Relaxed structures: F-43m SiC(110) on F-43m TiNiSn(110)

2 cells of SiC(110) on 1 of TiNiSn(110), with [001] along [1-10]; the film is strained by −4.2% and −4.2% in the plane and +1.5% along its normal. The learned potential PET-MAD placed the film on the substrate, for up to three pairs of terminations. DFT then relaxed up to 6 Å on each side of the interface, with the rest of the substrate held and the rest of the film rigid, and the same atoms of each slab alone.

The interface (24 C, 11 Ni, 24 Si, 11 Sn and 11 Ti atoms), relaxed in r2SCAN+rVV10:
81
Lattice="4.1671 0 0 0 5.8931 0 0 0 53.76" pbc="T T F"
Sn 0.001 2.871 6.885
Ni 2.085 4.353 7.16
Ti 0.001 5.792 7.173
Sn 2.084 0.012 9.148
Ni 0 1.463 9.108
Ti 2.086 2.945 9.077
Ti 0.001 0.003 11.206
Sn 0 2.948 11.184
Ni 2.084 4.418 11.203
Sn 2.084 0 13.269
Ni 0 1.473 13.269
Ti 2.084 2.947 13.269
Ti 0 0 15.353
Sn 0 2.947 15.353
Ni 2.084 4.42 15.353
Sn 2.084 0 17.436
Ni 0 1.473 17.436
Ti 2.084 2.947 17.436
Ti 0 0 19.52
Sn 0 2.947 19.52
Ni 2.084 4.42 19.52
Sn 2.084 0 21.603
Ni 0 1.473 21.603
Ti 2.084 2.947 21.603
Sn 4.166 2.943 23.676
Ni 2.082 4.413 23.681
Ti 4.166 5.886 23.688
Ni 0.004 1.458 25.744
Ti 2.086 2.935 25.74
Sn 2.086 5.886 25.771
Sn 0.017 2.874 27.801
Ni 2.141 4.378 27.791
Ti 0.009 5.854 27.946
Si 2.239 0.503 29.618
C 1.053 4.971 29.646
C 1.029 1.943 29.651
Si 2.064 3.435 29.793
Si 0.054 4.933 31.221
C 3.137 0.499 31.282
Si 0.051 1.946 31.251
C 3.156 3.439 31.264
Si 2.129 0.491 32.828
C 1.062 1.97 32.819
Si 2.132 3.444 32.831
C 1.054 4.912 32.808
C 3.14 0.492 34.39
Si 0.047 1.965 34.383
C 3.143 3.44 34.388
Si 0.048 4.913 34.38
Si 2.131 0.492 35.949
C 1.058 1.965 35.948
Si 2.131 3.439 35.949
C 1.058 4.912 35.948
C 3.141 0.492 37.51
Si 0.048 1.965 37.51
C 3.141 3.438 37.51
Si 0.048 4.912 37.51
Si 2.131 0.492 39.072
C 1.058 1.965 39.072
Si 2.131 3.439 39.072
C 1.058 4.912 39.072
C 3.141 0.492 40.634
Si 0.048 1.965 40.634
C 3.141 3.438 40.634
Si 0.048 4.912 40.634
Si 2.134 0.491 42.197
C 1.06 1.965 42.188
Si 2.134 3.438 42.197
C 1.06 4.911 42.188
Si 0.046 1.965 43.734
Si 0.046 4.911 43.734
C 3.137 0.491 43.761
C 3.137 3.438 43.761
C 1.075 1.965 45.31
C 1.075 4.912 45.31
Si 2.138 0.492 45.362
Si 2.138 3.438 45.362
Si 4.003 1.967 46.657
Si 4.003 4.913 46.657
C 3.133 0.492 46.924
C 3.133 3.438 46.924

The strained slab of F-43m SiC(110) alone (24 C and 24 Si atoms), relaxed in r2SCAN+rVV10:
48
Lattice="4.1671 0 0 0 5.8931 0 0 0 30.72" pbc="T T F"
C 1.024 1.915 6.698
C 1.024 4.862 6.698
Si 1.922 0.442 6.967
Si 1.921 3.389 6.967
C 3.148 0.443 8.32
Si 0.044 1.916 8.27
C 3.147 3.388 8.321
Si 0.043 4.862 8.27
Si 2.119 0.441 9.903
C 1.044 1.914 9.878
Si 2.119 3.388 9.903
C 1.042 4.861 9.878
Si 0.044 1.915 11.448
Si 0.043 4.862 11.448
C 3.136 0.443 11.456
C 3.136 3.388 11.456
Si 2.123 0.443 13.018
C 1.05 1.916 13.018
Si 2.123 3.389 13.018
C 1.05 4.862 13.018
C 3.133 0.443 14.579
Si 0.04 1.916 14.579
C 3.133 3.389 14.579
Si 0.04 4.863 14.579
Si 2.123 0.443 16.141
C 1.05 1.916 16.141
Si 2.123 3.389 16.141
C 1.05 4.862 16.141
C 3.133 0.443 17.703
Si 0.04 1.916 17.703
C 3.133 3.389 17.703
Si 0.04 4.863 17.703
Si 2.126 0.442 19.266
C 1.053 1.915 19.257
Si 2.126 3.389 19.266
C 1.053 4.862 19.257
C 3.129 0.442 20.831
Si 0.038 1.915 20.803
C 3.129 3.389 20.831
Si 0.038 4.862 20.803
Si 2.13 0.443 22.432
C 1.067 1.916 22.379
Si 2.13 3.389 22.432
C 1.067 4.862 22.379
Si 3.995 1.917 23.726
Si 3.995 4.864 23.726
C 3.125 0.442 23.994
C 3.125 3.389 23.994
